Relaxed surfaces of Ti4GeN2 (P63/mmc)

Miller indices refer to the conventional cell with roughly a = 3.0 Å, c = 22.1 Å. A slab's termination, or an adsorbate's site, needn't be the most stable one. Unless it was free, the lattice is the bulk crystal's, which may come from another functional.

A (10-11) slab (8 Ge, 16 N and 32 Ti atoms, net moment 1.9 μB), relaxed in RPBE with the first 36 atoms held:
56
Lattice="3.0507 0 0 1.5254 22.8513 0 0 0 28.2588" pbc="T T F"
N 3.051 1.58 10.909
Ti 1.525 9.305 10.922
Ti 3.051 18.402 11.094
N 1.525 12.954 11.346
N 3.051 8.064 11.664
Ti 1.525 2.617 11.916
Ti 3.051 11.713 12.089
N 1.525 19.439 12.101
Ti 1.525 6.824 12.406
Ti 3.051 0.237 12.526
Ge 3.051 16.095 12.599
Ge 3.051 4.618 13.036
Ti 3.051 20.476 13.109
Ti 1.525 13.889 13.228
N 1.525 1.274 13.533
Ti 3.051 9 13.546
Ti 1.525 18.097 13.718
N 3.051 12.649 13.971
N 1.525 7.759 14.288
Ti 3.051 2.311 14.541
Ti 1.525 11.408 14.713
N 3.051 19.134 14.725
Ti 3.051 6.518 15.03
Ge 1.525 15.789 15.223
Ti 3.051 22.783 15.15
Ge 1.525 4.313 15.66
Ti 1.525 20.171 15.733
Ti 3.051 13.584 15.853
N 3.051 0.969 16.158
Ti 1.525 8.694 16.17
Ti 3.051 17.791 16.342
N 1.525 12.343 16.595
N 3.051 7.453 16.912
Ti 1.525 2.006 17.165
Ti 3.051 11.102 17.337
N 1.525 18.828 17.35
Ge 3.051 16.596 7.36
Ti 1.525 14.446 8.141
Ti 1.525 18.548 8.551
N 3.051 13.136 8.658
N 3.051 19.694 9.332
Ti 1.525 12.017 9.514
Ge 1.525 16.364 9.976
Ti 1.525 0.419 10.204
Ti 1.525 20.661 10.364
Ti 3.051 14.176 10.628
Ti 1.525 6.232 17.63
Ti 1.525 22.598 17.895
Ti 3.051 19.989 18.054
Ge 3.051 4.044 18.283
Ti 3.051 8.391 18.745
N 1.525 0.713 18.927
N 1.525 7.271 19.601
Ti 3.051 1.86 19.708
Ti 3.051 5.961 20.117
Ge 1.525 3.811 20.898

A (10-11) slab (8 Ge, 16 N and 32 Ti atoms, net moment 1.7 μB), relaxed in RPBE with the first 28 atoms held:
56
Lattice="3.0507 0 0 1.5254 22.8513 0 0 0 28.2588" pbc="T T F"
Ge 3.051 16.596 6.11
Ti 1.525 14.446 6.891
Ti 1.525 18.548 7.301
N 3.051 13.136 7.408
N 3.051 19.694 8.082
Ti 1.525 12.017 8.264
Ge 1.525 16.364 8.726
Ti 1.525 0.419 8.954
Ti 1.525 20.661 9.114
Ti 3.051 14.176 9.378
N 3.051 1.58 9.659
Ti 1.525 9.305 9.672
Ti 3.051 18.402 9.844
N 1.525 12.954 10.096
N 3.051 8.064 10.414
Ti 1.525 2.617 10.666
Ti 3.051 11.713 10.839
N 1.525 19.439 10.851
Ti 1.525 6.824 11.156
Ti 3.051 0.237 11.276
Ge 3.051 16.095 11.349
Ge 3.051 4.618 11.786
Ti 3.051 20.476 11.859
Ti 1.525 13.889 11.978
N 1.525 1.274 12.283
Ti 3.051 9 12.296
Ti 1.525 18.097 12.468
N 3.051 12.649 12.721
N 1.525 7.732 12.996
Ti 3.051 2.325 13.302
Ti 1.525 11.387 13.437
N 3.051 19.126 13.438
Ti 3.051 6.509 13.765
Ti 3.051 22.821 13.99
Ge 1.525 15.779 14.214
Ge 1.525 4.334 14.414
Ti 1.525 20.278 14.38
Ti 3.051 13.519 14.597
Ti 1.525 8.702 14.87
N 3.051 1.038 14.958
Ti 3.051 17.899 15.078
N 1.525 12.366 15.407
N 3.051 7.457 15.602
Ti 1.525 2.106 15.919
Ti 3.051 11.052 15.863
N 1.525 18.889 16.087
Ti 1.525 6.26 16.361
Ti 3.051 20.104 16.721
Ti 1.525 22.692 16.69
Ge 3.051 4.11 17.059
Ti 3.051 8.419 17.422
N 1.525 0.82 17.717
N 1.525 7.331 18.315
Ti 3.051 1.959 18.496
Ti 3.051 6.038 18.862
Ge 1.525 3.906 19.685

A (10-11) slab with H added as an adsorbate (16 Ge, 1 H, 32 N and 64 Ti atoms, net moment 2.6 μB), relaxed in RPBE with the first 56 atoms held:
113
Lattice="6.1014 0 0 1.5254 22.8513 0 0 0 28.2588" pbc="T T F"
Ge 3.051 16.596 6.11
Ge 6.101 16.596 6.11
Ti 1.525 14.446 6.891
Ti 4.576 14.446 6.891
Ti 1.525 18.548 7.301
Ti 4.576 18.548 7.301
N 3.051 13.136 7.408
N 6.101 13.136 7.408
N 3.051 19.694 8.082
N 6.101 19.694 8.082
Ti 1.525 12.017 8.264
Ti 4.576 12.017 8.264
Ge 1.525 16.364 8.726
Ge 4.576 16.364 8.726
Ti 1.525 0.419 8.954
Ti 4.576 0.419 8.954
Ti 1.525 20.661 9.114
Ti 4.576 20.661 9.114
Ti 3.051 14.176 9.378
Ti 6.101 14.176 9.378
N 3.051 1.58 9.659
N 6.101 1.58 9.659
Ti 1.525 9.305 9.672
Ti 4.576 9.305 9.672
Ti 3.051 18.402 9.844
Ti 6.101 18.402 9.844
N 1.525 12.954 10.096
N 4.576 12.954 10.096
N 3.051 8.064 10.414
N 6.101 8.064 10.414
Ti 1.525 2.617 10.666
Ti 4.576 2.617 10.666
Ti 3.051 11.713 10.839
Ti 6.101 11.713 10.839
N 1.525 19.439 10.851
N 4.576 19.439 10.851
Ti 1.525 6.824 11.156
Ti 4.576 6.824 11.156
Ti 3.051 0.237 11.276
Ti 6.101 0.237 11.276
Ge 3.051 16.095 11.349
Ge 6.101 16.095 11.349
Ge 3.051 4.618 11.786
Ge 6.101 4.618 11.786
Ti 3.051 20.476 11.859
Ti 6.101 20.476 11.859
Ti 1.525 13.889 11.978
Ti 4.576 13.889 11.978
N 1.525 1.274 12.283
N 4.576 1.274 12.283
Ti 3.051 9 12.296
Ti 6.101 9 12.296
Ti 1.525 18.097 12.468
Ti 4.576 18.097 12.468
N 3.051 12.649 12.721
N 6.101 12.649 12.721
N 1.525 7.735 12.995
N 4.576 7.735 12.995
Ti 3.051 2.324 13.302
Ti 6.101 2.325 13.304
Ti 1.525 11.391 13.44
Ti 4.576 11.391 13.441
N 3.053 19.125 13.434
N 6.099 19.125 13.434
Ti 3.051 6.518 13.765
Ti 6.101 6.517 13.766
Ti 3.051 22.818 14.015
Ti 6.101 22.818 14.015
Ge 1.526 15.795 14.239
Ge 4.576 15.794 14.236
Ti 1.525 20.293 14.336
Ge 1.526 4.342 14.416
Ge 4.575 4.342 14.416
Ti 4.576 20.294 14.351
Ti 3.051 13.527 14.596
Ti 6.101 13.527 14.596
Ti 1.525 8.711 14.868
Ti 4.576 8.711 14.868
N 6.101 1.045 14.98
N 3.051 1.056 14.967
Ti 3.055 17.934 15.094
Ti 6.097 17.934 15.094
N 1.526 12.376 15.409
N 4.576 12.375 15.409
N 3.05 7.47 15.603
N 6.101 7.47 15.603
Ti 1.521 2.125 15.929
Ti 4.58 2.125 15.929
Ti 3.051 11.064 15.869
Ti 6.102 11.064 15.868
N 1.525 18.936 16.065
N 4.576 18.958 16.08
Ti 1.525 6.276 16.365
Ti 4.576 6.276 16.365
Ti 3.028 20.177 16.697
Ti 6.124 20.177 16.697
Ti 1.525 22.701 16.706
Ti 4.576 22.73 16.694
Ge 3.05 4.131 17.061
Ge 6.101 4.132 17.07
Ti 3.05 8.435 17.423
Ti 6.101 8.436 17.421
N 1.531 0.856 17.732
N 4.57 0.856 17.732
H 1.525 20.999 17.722
N 1.525 7.35 18.318
N 4.575 7.35 18.318
Ti 3.05 1.992 18.508
Ti 6.101 1.977 18.505
Ti 3.05 6.055 18.868
Ti 6.101 6.066 18.874
Ge 1.51 3.933 19.705
Ge 4.59 3.932 19.705
